Relaxed structures: Fm-3m LiCl(100) on R-3c TeO3(01-12)

2 cells of LiCl(100) on 1 of TeO3(01-12), with [010] along [2-1-10]; the film is strained by +1.9% and −3.9% in the plane and +1.1% along its normal. The learned potential PET-MAD placed the film on the substrate, for up to three pairs of terminations. DFT then relaxed up to 6 Å on each side of the interface, with the rest of the substrate held and the rest of the film rigid, and the same atoms of each slab alone.

The interface (16 Cl, 16 Li, 36 O and 12 Te atoms), relaxed in r2SCAN+rVV10:
80
Lattice="4.883 0 0 0 5.1811 0 0 0 56" pbc="T T F"
O 1.808 4.127 7.205
O 3.468 2.418 8.376
O 4.136 5.045 8.479
Te 2.454 4.055 8.88
Te 4.869 1.45 9.228
O 1.648 0.573 9.514
O 0.911 3.06 9.609
O 3.135 3.898 10.746
O 4.087 1.294 10.913
O 1.568 2.102 12.088
O 0.856 4.711 12.071
Te 2.444 3.747 12.582
Te 0.004 1.151 12.661
O 3.319 0.186 13.136
O 4.005 2.777 13.136
O 0.686 1.013 14.411
O 1.755 3.604 14.411
O 3.319 1.84 15.687
O 4.005 4.431 15.687
Te 0 0.869 16.185
Te 2.442 3.459 16.185
O 0.877 2.487 16.684
O 1.564 5.078 16.684
O 4.196 0.724 17.959
O 3.128 3.314 17.959
O 1.564 1.551 19.235
O 0.877 4.141 19.235
Te 0 0.579 19.733
Te 2.442 3.17 19.733
O 4.005 2.198 20.232
O 3.319 4.788 20.232
O 0.686 0.434 21.508
O 1.755 3.025 21.508
O 3.319 1.261 22.783
O 4.005 3.852 22.783
Te 4.88 0.288 23.331
Te 2.442 2.883 23.256
O 0.883 1.923 23.796
O 1.577 4.493 23.814
O 3.205 2.739 25.009
O 4.207 0.14 25.144
O 1.526 0.99 26.289
O 0.817 3.477 26.374
Te 2.455 2.58 26.702
Te 0.005 5.157 27.009
O 3.233 4.152 27.414
O 3.86 1.594 27.511
O 0.74 5.066 28.625
Li 0.735 5.133 30.541
Cl 0.817 2.526 30.619
Cl 3.196 5.124 30.79
Li 3.255 2.536 30.924
Li 0.804 2.535 33.237
Cl 3.242 2.535 33.331
Cl 0.783 5.125 33.326
Li 3.224 5.127 33.256
Cl 0.793 2.536 35.876
Li 3.234 2.536 35.876
Li 0.793 5.127 35.876
Cl 3.234 5.127 35.876
Li 0.793 2.536 38.444
Cl 3.234 2.536 38.444
Cl 0.793 5.127 38.444
Li 3.234 5.127 38.444
Cl 0.793 2.536 41.013
Li 3.234 2.536 41.013
Li 0.793 5.127 41.013
Cl 3.234 5.127 41.013
Li 0.793 2.536 43.581
Cl 3.234 2.536 43.581
Cl 0.793 5.127 43.581
Li 3.234 5.127 43.581
Cl 0.793 2.533 46.121
Cl 3.234 5.124 46.121
Li 3.239 2.544 46.186
Li 0.797 5.134 46.186
Li 0.793 2.54 48.561
Li 3.235 5.13 48.561
Cl 3.235 2.534 48.746
Cl 0.793 5.124 48.746

The strained slab of Fm-3m LiCl(100) alone (16 Cl and 16 Li atoms), relaxed in r2SCAN+rVV10:
32
Lattice="4.883 0 0 0 5.1811 0 0 0 32" pbc="T T F"
Cl 0.809 2.53 6.985
Cl 3.256 5.12 6.986
Li 3.255 2.549 7.172
Li 0.806 5.132 7.175
Li 0.814 2.535 9.527
Li 3.252 5.12 9.532
Cl 3.254 2.532 9.608
Cl 0.81 5.121 9.608
Cl 0.811 2.534 12.145
Li 3.253 2.534 12.145
Li 0.811 5.124 12.145
Cl 3.253 5.124 12.145
Li 0.811 2.534 14.713
Cl 3.253 2.534 14.713
Cl 0.811 5.124 14.713
Li 3.253 5.124 14.713
Cl 0.811 2.534 17.281
Li 3.253 2.534 17.281
Li 0.811 5.124 17.281
Cl 3.253 5.124 17.281
Li 0.811 2.534 19.85
Cl 3.253 2.534 19.85
Cl 0.811 5.124 19.85
Li 3.253 5.124 19.85
Cl 0.811 2.531 22.39
Cl 3.253 5.122 22.39
Li 3.257 2.542 22.455
Li 0.815 5.132 22.455
Li 0.812 2.538 24.83
Li 3.253 5.128 24.83
Cl 3.253 2.532 25.015
Cl 0.812 5.122 25.015
